Relaxed structures: Cmce CoGe2(110) on Imm2 Cu2GeTe3(010)

3 cells of CoGe2(110) on 4 of Cu2GeTe3(010), with [1-10] along [001]; the film is strained by +2.2% and −2.8% in the plane and +0.6% along its normal. The learned potential PET-MAD placed the film on the substrate, for up to three pairs of terminations. DFT then relaxed up to 6 Å on each side of the interface, with the rest of the substrate held and the rest of the film rigid, and the same atoms of each slab alone.

The interface (30 Co, 16 Cu, 68 Ge and 24 Te atoms), relaxed in r2SCAN+rVV10:
138
Lattice="0 5.8861 0 -17.1195 0 0 0 0 38.4" pbc="T T F"
Te -14.986 4.366 7.13
Te -10.706 4.366 7.13
Te -6.427 4.366 7.13
Te -2.147 4.366 7.13
Cu -12.845 5.487 7.809
Cu -8.565 5.487 7.809
Cu -4.285 5.487 7.809
Cu -0.005 5.487 7.809
Te -12.842 1.495 9.429
Te -8.563 1.495 9.429
Te -4.283 1.495 9.429
Te -0.003 1.495 9.429
Ge -14.983 3.132 9.384
Ge -10.703 3.132 9.384
Ge -6.423 3.132 9.384
Ge -2.143 3.132 9.384
Cu -17.117 0.016 11.509
Cu -12.837 0.016 11.509
Cu -8.558 0.016 11.509
Cu -4.278 0.016 11.509
Te -14.978 4.535 11.585
Te -10.698 4.535 11.585
Te -6.418 4.535 11.585
Te -2.139 4.535 11.585
Te -12.848 1.634 13.441
Te -8.563 1.572 13.483
Te -4.28 1.608 13.475
Te -0.009 1.502 13.605
Cu -15.027 2.944 13.603
Cu -2.117 2.93 13.581
Cu -10.686 2.975 13.605
Cu -6.431 2.951 13.592
Ge -12.788 0.095 15.523
Ge -8.613 0.088 15.638
Ge -4.239 0.26 15.709
Te -6.369 4.42 15.701
Te -2.165 4.414 15.709
Te -15.007 4.471 15.7
Te -10.716 4.281 15.787
Ge -0.042 0.355 16.025
Te -8.57 1.836 17.636
Te -12.878 1.598 17.724
Te -4.287 1.677 18.11
Cu -6.319 3.317 18.051
Cu -14.364 3.839 18.101
Cu -2.894 3.859 18.091
Te -16.299 1.827 18.708
Cu -10.736 1.948 19.083
Co -14.387 0.305 19.381
Co -3.082 0.122 19.524
Co -8.816 0.266 19.518
Ge -10.305 4.369 19.833
Ge -7.354 4.404 19.92
Ge -4.689 4.366 19.905
Ge -1.427 4.395 19.94
Ge -12.947 4.441 20.005
Ge -15.948 4.545 19.985
Co -14.537 2.647 20.432
Co -3.028 2.644 20.378
Co -8.78 2.599 20.484
Ge -1.178 1.153 20.594
Ge -12.559 1.235 20.689
Ge -7.03 1.073 20.809
Ge -15.363 0.727 21.606
Ge -9.783 0.689 21.585
Ge -4.018 0.745 21.571
Co -5.925 5.128 21.805
Co -11.664 5.128 21.858
Co -0.195 5.152 21.853
Ge -4.469 3.26 22.341
Ge -15.907 3.279 22.4
Ge -13.126 3.288 22.415
Ge -10.196 3.287 22.365
Ge -7.397 3.302 22.394
Ge -1.681 3.294 22.374
Co -5.948 1.448 22.94
Co -0.243 1.449 22.901
Co -11.658 1.452 22.96
Ge -2.211 0.003 23.164
Ge -13.602 5.871 23.196
Ge -7.919 5.876 23.199
Ge -16.463 5.399 24.122
Ge -10.757 5.385 24.119
Ge -5.049 5.391 24.093
Co -14.529 3.909 24.29
Co -8.818 3.915 24.276
Co -3.107 3.918 24.256
Ge -15.956 2.057 24.893
Ge -13.072 2.077 24.877
Ge -10.25 2.057 24.893
Ge -7.365 2.077 24.877
Ge -4.543 2.057 24.893
Ge -1.659 2.077 24.877
Co -14.5 0.217 25.469
Co -8.793 0.217 25.469
Co -3.087 0.217 25.469
Ge -12.553 4.623 25.668
Ge -6.847 4.623 25.668
Ge -1.14 4.623 25.668
Ge -15.415 4.141 26.576
Ge -9.709 4.141 26.576
Ge -4.002 4.141 26.576
Co -11.652 2.645 26.774
Co -5.946 2.645 26.774
Co -0.24 2.645 26.774
Ge -15.924 0.767 27.381
Ge -13.099 0.8 27.37
Ge -10.217 0.767 27.381
Ge -7.392 0.8 27.37
Ge -4.511 0.767 27.381
Ge -1.686 0.8 27.37
Co -11.674 4.851 27.965
Co -5.968 4.851 27.965
Co -0.261 4.851 27.965
Ge -13.617 3.39 28.143
Ge -7.91 3.39 28.143
Ge -2.204 3.39 28.143
Ge -16.472 2.908 29.029
Ge -10.765 2.908 29.029
Ge -5.059 2.908 29.029
Co -14.516 1.404 29.181
Co -8.81 1.404 29.181
Co -3.103 1.404 29.181
Ge -13.102 5.452 29.897
Ge -7.395 5.452 29.897
Ge -1.689 5.452 29.897
Ge -15.956 5.471 29.957
Ge -10.249 5.471 29.957
Ge -4.543 5.471 29.957
Co -14.56 3.619 30.313
Co -8.853 3.619 30.313
Co -3.147 3.619 30.313
Ge -12.806 2.17 30.715
Ge -7.1 2.17 30.715
Ge -1.393 2.17 30.715
Ge -16.017 1.853 31.295
Ge -10.31 1.853 31.295
Ge -4.604 1.853 31.295

The strained slab of Cmce CoGe2(110) alone (30 Co and 60 Ge atoms), relaxed in r2SCAN+rVV10:
90
Lattice="0 5.8861 0 -17.1195 0 0 0 0 25.6" pbc="T T F"
Co -8.742 0.134 6.94
Co -3.032 0.142 6.939
Co -14.449 0.16 6.938
Ge -15.999 4.319 7.281
Ge -12.891 4.346 7.289
Ge -10.309 4.313 7.284
Ge -7.169 4.341 7.288
Ge -4.592 4.315 7.282
Ge -1.463 4.343 7.289
Co -14.401 2.617 7.861
Co -8.695 2.623 7.856
Co -2.985 2.621 7.857
Ge -12.655 1.062 8.098
Ge -6.957 1.06 8.099
Ge -1.246 1.06 8.099
Ge -15.477 0.703 8.904
Ge -9.77 0.705 8.898
Ge -4.063 0.705 8.898
Co -11.644 5.098 9.259
Co -5.935 5.098 9.259
Co -0.228 5.098 9.26
Ge -15.895 3.249 9.735
Ge -10.188 3.249 9.736
Ge -4.481 3.249 9.735
Ge -13.088 3.272 9.788
Ge -7.382 3.273 9.787
Ge -1.675 3.273 9.788
Co -11.663 1.421 10.297
Co -5.957 1.421 10.296
Co -0.251 1.421 10.298
Ge -13.652 5.861 10.543
Ge -7.946 5.861 10.543
Ge -2.24 5.861 10.542
Ge -16.471 5.366 11.492
Ge -10.765 5.366 11.491
Ge -5.058 5.367 11.492
Co -14.532 3.887 11.643
Co -8.825 3.887 11.642
Co -3.119 3.887 11.642
Ge -13.083 2.051 12.243
Ge -7.377 2.051 12.243
Ge -1.67 2.051 12.243
Ge -15.967 2.031 12.26
Ge -10.261 2.031 12.26
Ge -4.554 2.031 12.26
Co -14.511 0.191 12.836
Co -8.804 0.191 12.836
Co -3.098 0.191 12.836
Ge -12.565 4.597 13.035
Ge -6.858 4.597 13.035
Ge -1.152 4.597 13.035
Ge -15.427 4.115 13.943
Ge -9.72 4.115 13.943
Ge -4.014 4.115 13.943
Co -11.664 2.619 14.141
Co -5.957 2.619 14.141
Co -0.251 2.619 14.141
Ge -15.935 0.741 14.747
Ge -10.228 0.741 14.747
Ge -4.522 0.741 14.747
Ge -13.11 0.774 14.736
Ge -7.404 0.774 14.736
Ge -1.697 0.774 14.736
Co -11.686 4.825 15.331
Co -5.979 4.825 15.331
Co -0.273 4.825 15.331
Ge -13.628 3.365 15.509
Ge -7.921 3.365 15.509
Ge -2.215 3.365 15.509
Ge -16.483 2.882 16.395
Ge -10.777 2.882 16.395
Ge -5.07 2.882 16.395
Co -14.527 1.378 16.547
Co -8.821 1.378 16.547
Co -3.115 1.378 16.547
Ge -15.967 5.445 17.323
Ge -13.113 5.426 17.264
Ge -10.26 5.445 17.323
Ge -7.407 5.426 17.264
Ge -4.554 5.445 17.323
Ge -1.7 5.426 17.264
Co -14.571 3.593 17.679
Co -8.864 3.593 17.679
Co -3.158 3.593 17.679
Ge -12.818 2.144 18.081
Ge -7.111 2.144 18.081
Ge -1.405 2.144 18.081
Ge -16.028 1.827 18.661
Ge -10.321 1.827 18.661
Ge -4.615 1.827 18.661

The interface (30 Co, 16 Cu, 68 Ge and 24 Te atoms), relaxed in r2SCAN+rVV10:
138
Lattice="0 5.8861 0 -17.1195 0 0 0 0 38.4" pbc="T T F"
Te -14.986 4.366 7.298
Te -10.706 4.366 7.298
Te -6.427 4.366 7.298
Te -2.147 4.366 7.298
Cu -12.845 5.487 7.978
Cu -8.565 5.487 7.978
Cu -4.285 5.487 7.978
Cu -0.005 5.487 7.978
Te -12.842 1.495 9.598
Te -8.563 1.495 9.598
Te -4.283 1.495 9.598
Te -0.003 1.495 9.598
Ge -14.983 3.132 9.552
Ge -10.703 3.132 9.552
Ge -6.423 3.132 9.552
Ge -2.143 3.132 9.552
Cu -17.117 0.016 11.677
Cu -12.837 0.016 11.677
Cu -8.558 0.016 11.677
Cu -4.278 0.016 11.677
Te -14.978 4.535 11.753
Te -10.698 4.535 11.753
Te -6.418 4.535 11.753
Te -2.139 4.535 11.753
Te -8.557 1.63 13.603
Te -0.013 1.653 13.594
Te -12.856 1.549 13.665
Cu -10.728 2.921 13.722
Te -4.295 1.521 13.776
Cu -14.967 2.956 13.759
Cu -6.397 2.955 13.768
Cu -2.196 2.958 13.778
Ge -8.542 0.138 15.717
Ge -0.007 0.147 15.681
Ge -12.843 0.03 15.791
Te -15.031 4.317 15.923
Te -10.659 4.295 15.871
Te -6.46 4.442 15.886
Te -2.14 4.526 15.851
Ge -4.331 0.404 16.209
Te -0.386 1.719 17.73
Te -12.949 1.714 17.797
Te -8.251 1.659 17.895
Te -4.104 2.938 18.197
Cu -10.508 2.978 18.154
Cu -15.27 3.051 18.27
Cu -7.302 4.219 18.461
Cu -1.755 4.304 18.495
Ge -16.512 4.803 19.529
Ge -11 4.87 19.595
Ge -5.219 5.051 19.562
Co -1.057 0.537 19.823
Co -7.116 0.516 19.866
Co -12.602 0.613 19.98
Ge -5.583 2.262 20.477
Ge -2.568 2.298 20.456
Ge -11.228 2.441 20.54
Ge -14.098 2.47 20.521
Ge -16.891 2.373 20.614
Ge -8.325 2.354 20.682
Ge -3.146 5.635 20.928
Co -6.951 4.156 21.014
Co -1.254 4.184 20.978
Ge -8.98 5.512 21.024
Ge -14.594 5.683 21.042
Co -12.718 4.246 21.182
Ge -6.06 0.203 22.146
Ge -0.312 0.189 22.139
Ge -11.731 0.266 22.198
Co -4.083 1.669 22.25
Co -9.807 1.728 22.342
Co -15.515 1.696 22.372
Ge -5.507 3.552 22.922
Ge -2.662 3.574 22.896
Ge -16.959 3.582 22.986
Ge -14.095 3.562 22.999
Ge -11.243 3.592 22.984
Ge -8.347 3.612 22.991
Co -15.5 5.417 23.507
Co -9.793 5.435 23.493
Co -4.091 5.417 23.483
Ge -13.555 1.007 23.709
Ge -7.848 0.994 23.686
Ge -2.14 0.997 23.657
Ge -4.988 1.489 24.627
Ge -16.42 1.491 24.652
Ge -10.701 1.496 24.654
Co -6.92 2.953 24.836
Co -1.237 2.952 24.838
Co -12.632 2.961 24.866
Ge -16.913 4.822 25.436
Ge -14.091 4.801 25.424
Ge -11.206 4.822 25.436
Ge -8.384 4.801 25.424
Ge -5.5 4.822 25.436
Ge -2.678 4.801 25.424
Co -12.661 0.774 26.019
Co -6.955 0.774 26.019
Co -1.248 0.774 26.019
Ge -14.592 2.251 26.182
Ge -8.886 2.251 26.182
Ge -3.179 2.251 26.182
Ge -11.725 2.742 27.129
Ge -6.019 2.742 27.129
Ge -0.312 2.742 27.129
Co -15.507 4.241 27.342
Co -9.8 4.241 27.342
Co -4.093 4.241 27.342
Ge -16.937 0.181 27.912
Ge -14.048 0.182 27.929
Ge -11.23 0.181 27.912
Ge -8.342 0.182 27.929
Ge -5.524 0.181 27.912
Ge -2.635 0.182 27.929
Co -15.486 2.038 28.427
Co -9.779 2.038 28.427
Co -4.073 2.038 28.427
Ge -13.559 3.452 28.644
Ge -7.852 3.452 28.644
Ge -2.146 3.452 28.644
Co -12.623 5.413 29.745
Co -6.916 5.413 29.745
Co -1.21 5.413 29.745
Ge -16.427 3.988 29.825
Ge -10.72 3.988 29.825
Ge -5.014 3.988 29.825
Ge -16.83 1.296 30.367
Ge -11.123 1.296 30.367
Ge -5.417 1.296 30.367
Ge -14.203 1.288 30.454
Ge -8.496 1.288 30.454
Ge -2.79 1.288 30.454
Co -12.68 3.032 30.725
Co -6.974 3.032 30.725
Co -1.267 3.032 30.725
Ge -14.332 4.548 31.141
Ge -8.626 4.548 31.141
Ge -2.919 4.548 31.141

The strained slab of Cmce CoGe2(110) alone (30 Co and 60 Ge atoms), relaxed in r2SCAN+rVV10:
90
Lattice="0 5.8861 0 -17.1195 0 0 0 0 25.6" pbc="T T F"
Ge -16.682 5.087 7.073
Ge -10.976 5.087 7.073
Ge -5.269 5.088 7.073
Co -12.629 0.736 7.463
Co -6.922 0.736 7.463
Co -1.216 0.736 7.463
Ge -16.838 2.486 7.787
Ge -11.132 2.486 7.787
Ge -5.425 2.486 7.788
Ge -14.175 2.466 7.884
Ge -8.47 2.466 7.884
Ge -2.763 2.466 7.884
Ge -14.594 5.686 8.405
Ge -8.888 5.686 8.405
Ge -3.181 5.687 8.405
Co -12.709 4.248 8.456
Co -7.002 4.248 8.456
Co -1.296 4.248 8.456
Ge -11.749 0.306 9.572
Ge -6.042 0.306 9.572
Ge -0.336 0.306 9.572
Co -15.527 1.724 9.776
Co -9.82 1.724 9.776
Co -4.114 1.724 9.776
Ge -16.97 3.582 10.3
Ge -14.091 3.59 10.328
Ge -11.263 3.582 10.3
Ge -8.385 3.59 10.328
Ge -5.557 3.582 10.3
Ge -2.679 3.59 10.328
Co -15.514 5.428 10.861
Co -9.807 5.428 10.861
Co -4.101 5.428 10.861
Ge -13.571 1.009 11.092
Ge -7.865 1.008 11.092
Ge -2.158 1.008 11.092
Ge -16.425 1.514 12.041
Ge -10.718 1.514 12.041
Ge -5.012 1.514 12.041
Co -12.649 2.982 12.208
Co -6.942 2.982 12.208
Co -1.236 2.982 12.208
Ge -16.925 4.836 12.814
Ge -14.103 4.816 12.802
Ge -11.218 4.836 12.814
Ge -8.396 4.816 12.802
Ge -5.512 4.836 12.814
Ge -2.69 4.816 12.802
Co -12.673 0.788 13.397
Co -6.967 0.788 13.397
Co -1.26 0.788 13.397
Ge -14.604 2.265 13.56
Ge -8.898 2.265 13.56
Ge -3.191 2.265 13.56
Ge -11.737 2.757 14.507
Ge -6.031 2.757 14.507
Ge -0.324 2.757 14.507
Co -15.519 4.255 14.72
Co -9.812 4.255 14.72
Co -4.106 4.255 14.72
Ge -16.949 0.196 15.29
Ge -14.06 0.197 15.307
Ge -11.242 0.196 15.29
Ge -8.354 0.197 15.307
Ge -5.536 0.196 15.29
Ge -2.647 0.197 15.307
Co -15.498 2.052 15.805
Co -9.791 2.052 15.805
Co -4.085 2.052 15.805
Ge -13.571 3.466 16.022
Ge -7.864 3.466 16.022
Ge -2.158 3.466 16.022
Co -12.635 5.428 17.123
Co -6.928 5.428 17.123
Co -1.222 5.428 17.123
Ge -16.439 4.002 17.203
Ge -10.732 4.002 17.203
Ge -5.026 4.002 17.203
Ge -16.842 1.31 17.745
Ge -11.135 1.31 17.745
Ge -5.429 1.31 17.745
Ge -14.215 1.303 17.832
Ge -8.508 1.303 17.832
Ge -2.802 1.303 17.832
Co -12.692 3.047 18.103
Co -6.986 3.047 18.103
Co -1.279 3.047 18.103
Ge -14.344 4.562 18.519
Ge -8.638 4.562 18.519
Ge -2.931 4.562 18.519

The interface (30 Co, 16 Cu, 68 Ge and 24 Te atoms), relaxed in r2SCAN+rVV10:
138
Lattice="0 5.8861 0 -17.1195 0 0 0 0 38.4" pbc="T T F"
Te -14.986 4.366 7.22
Te -10.706 4.366 7.22
Te -6.427 4.366 7.22
Te -2.147 4.366 7.22
Cu -12.845 5.487 7.9
Cu -8.565 5.487 7.9
Cu -4.285 5.487 7.9
Cu -0.005 5.487 7.9
Te -12.842 1.495 9.52
Te -8.563 1.495 9.52
Te -4.283 1.495 9.52
Te -0.003 1.495 9.52
Ge -14.983 3.132 9.474
Ge -10.703 3.132 9.474
Ge -6.423 3.132 9.474
Ge -2.143 3.132 9.474
Cu -17.117 0.016 11.599
Cu -12.837 0.016 11.599
Cu -8.558 0.016 11.599
Cu -4.278 0.016 11.599
Te -14.978 4.535 11.675
Te -10.698 4.535 11.675
Te -6.418 4.535 11.675
Te -2.139 4.535 11.675
Te -8.569 1.635 13.521
Te -12.883 1.562 13.636
Te -4.259 1.578 13.615
Cu -10.747 2.895 13.598
Cu -6.394 2.901 13.6
Cu -2.113 2.917 13.648
Te -17.104 1.525 13.687
Cu -15.005 2.971 13.72
Te -10.683 4.406 15.642
Te -6.435 4.504 15.583
Ge -8.593 0.234 15.687
Te -2.234 4.322 15.783
Ge -12.818 0.143 15.851
Ge -0.006 0.08 15.915
Ge -4.3 0.246 15.887
Te -14.911 4.298 15.932
Cu -6.579 3.135 17.651
Te -8.606 1.649 17.849
Te -16.951 1.784 18.024
Cu -2.15 3.003 18.034
Cu -10.564 3.35 17.956
Te -12.54 1.615 18.159
Te -4.5 1.788 18.225
Cu -14.554 3.379 18.483
Ge -12.369 4.539 19.242
Ge -7.026 4.775 19.384
Ge -1.361 4.761 19.457
Ge -9.752 4.856 19.789
Ge -15.361 5.016 20.044
Ge -3.885 4.974 20.157
Co -11.539 0.646 20.35
Co -5.565 0.665 20.309
Co -0.029 0.68 20.265
Ge -10.019 2.494 20.914
Ge -7.077 2.491 20.922
Ge -15.711 2.551 20.94
Ge -1.381 2.504 21.01
Ge -12.787 2.483 21.125
Ge -4.306 2.558 21.082
Co -11.499 4.362 21.582
Co -5.747 4.387 21.579
Co -0.06 4.398 21.572
Ge -13.478 5.75 21.636
Ge -7.639 5.838 21.681
Ge -1.938 5.823 21.779
Ge -16.244 0.406 22.625
Ge -10.546 0.387 22.585
Ge -4.822 0.393 22.658
Co -8.58 1.843 22.761
Co -14.32 1.871 22.798
Co -2.865 1.875 22.814
Ge -10.024 3.705 23.423
Ge -7.163 3.699 23.432
Ge -15.73 3.733 23.451
Ge -12.866 3.739 23.487
Ge -4.313 3.737 23.497
Ge -1.433 3.72 23.471
Co -14.294 5.592 24.005
Co -8.586 5.57 23.979
Co -2.877 5.588 24.024
Ge -12.323 1.16 24.185
Ge -6.633 1.17 24.209
Ge -0.9 1.172 24.222
Ge -15.185 1.63 25.147
Ge -9.479 1.63 25.147
Ge -3.772 1.63 25.147
Co -11.426 3.111 25.345
Co -5.719 3.111 25.345
Co -0.013 3.111 25.345
Ge -15.699 4.972 25.937
Ge -12.878 4.952 25.925
Ge -9.993 4.972 25.937
Ge -7.171 4.952 25.925
Ge -4.286 4.972 25.937
Ge -1.465 4.952 25.925
Co -11.445 0.904 26.519
Co -5.739 0.904 26.519
Co -0.032 0.904 26.519
Ge -13.378 2.402 26.689
Ge -7.672 2.402 26.689
Ge -1.965 2.402 26.689
Ge -16.272 2.887 27.616
Ge -10.566 2.887 27.616
Ge -4.859 2.887 27.616
Co -14.29 4.39 27.835
Co -8.583 4.39 27.835
Co -2.877 4.39 27.835
Ge -12.804 0.295 28.444
Ge -7.098 0.295 28.444
Ge -1.391 0.295 28.444
Ge -15.713 0.352 28.409
Ge -10.006 0.352 28.409
Ge -4.3 0.352 28.409
Co -14.246 2.159 28.916
Co -8.539 2.159 28.916
Co -2.833 2.159 28.916
Ge -12.391 3.621 29.265
Ge -6.685 3.621 29.265
Ge -0.978 3.621 29.265
Ge -15.328 3.967 30.014
Ge -9.621 3.967 30.014
Ge -3.914 3.967 30.014
Co -17.039 5.557 30.264
Co -11.332 5.557 30.264
Co -5.626 5.557 30.264
Ge -15.528 1.386 30.937
Ge -12.9 1.374 30.906
Ge -9.822 1.386 30.937
Ge -7.193 1.374 30.906
Ge -4.115 1.386 30.937
Ge -1.487 1.374 30.906
Co -17.074 3.135 31.24
Co -11.367 3.135 31.24
Co -5.661 3.135 31.24

The strained slab of Cmce CoGe2(110) alone (30 Co and 60 Ge atoms), relaxed in r2SCAN+rVV10:
90
Lattice="0 5.8861 0 -17.1195 0 0 0 0 25.6" pbc="T T F"
Ge -12.928 4.897 6.889
Ge -7.222 4.897 6.889
Ge -1.516 4.897 6.889
Ge -15.421 5.185 7.527
Ge -9.715 5.185 7.527
Ge -4.008 5.185 7.527
Co -11.482 0.756 7.906
Co -5.776 0.756 7.906
Co -0.07 0.756 7.906
Ge -15.748 2.578 8.341
Ge -12.892 2.604 8.298
Ge -10.041 2.578 8.341
Ge -7.185 2.604 8.298
Ge -4.335 2.578 8.341
Ge -1.479 2.604 8.298
Co -11.456 4.42 8.99
Co -5.75 4.42 8.99
Co -0.043 4.42 8.99
Ge -13.368 0.026 9.204
Ge -7.661 0.026 9.204
Ge -1.955 0.026 9.204
Ge -16.24 0.467 10.089
Ge -10.533 0.467 10.089
Ge -4.827 0.467 10.089
Co -14.318 1.952 10.228
Co -8.611 1.952 10.228
Co -2.905 1.952 10.228
Ge -15.742 3.783 10.862
Ge -12.853 3.76 10.852
Ge -10.036 3.783 10.862
Ge -7.146 3.76 10.852
Ge -4.33 3.783 10.862
Ge -1.44 3.76 10.852
Co -14.283 5.641 11.428
Co -8.576 5.641 11.428
Co -2.87 5.641 11.428
Ge -12.338 1.225 11.656
Ge -6.632 1.225 11.656
Ge -0.925 1.225 11.656
Ge -15.184 1.688 12.569
Ge -9.478 1.688 12.569
Ge -3.771 1.688 12.569
Co -11.425 3.169 12.767
Co -5.718 3.169 12.767
Co -0.012 3.169 12.767
Ge -12.877 5.01 13.347
Ge -7.17 5.01 13.347
Ge -1.464 5.01 13.347
Ge -15.699 5.03 13.36
Ge -9.992 5.03 13.36
Ge -4.285 5.03 13.36
Co -11.444 0.962 13.942
Co -5.738 0.962 13.942
Co -0.031 0.962 13.942
Ge -13.377 2.46 14.112
Ge -7.671 2.46 14.112
Ge -1.964 2.46 14.112
Ge -16.271 2.945 15.039
Ge -10.565 2.945 15.039
Ge -4.859 2.945 15.039
Co -14.289 4.448 15.257
Co -8.582 4.448 15.257
Co -2.876 4.448 15.257
Ge -15.712 0.41 15.832
Ge -10.005 0.41 15.832
Ge -4.299 0.41 15.832
Ge -12.803 0.353 15.867
Ge -7.097 0.353 15.867
Ge -1.39 0.353 15.867
Co -14.245 2.217 16.338
Co -8.539 2.217 16.338
Co -2.832 2.217 16.338
Ge -12.39 3.679 16.687
Ge -6.684 3.679 16.687
Ge -0.977 3.679 16.687
Ge -15.327 4.025 17.436
Ge -9.62 4.025 17.436
Ge -3.914 4.025 17.436
Co -17.038 5.615 17.686
Co -11.331 5.615 17.686
Co -5.625 5.615 17.686
Ge -12.899 1.432 18.328
Ge -7.192 1.432 18.328
Ge -1.486 1.432 18.328
Ge -15.527 1.444 18.359
Ge -9.821 1.444 18.359
Ge -4.114 1.444 18.359
Co -17.073 3.193 18.663
Co -11.367 3.193 18.663
Co -5.66 3.193 18.663
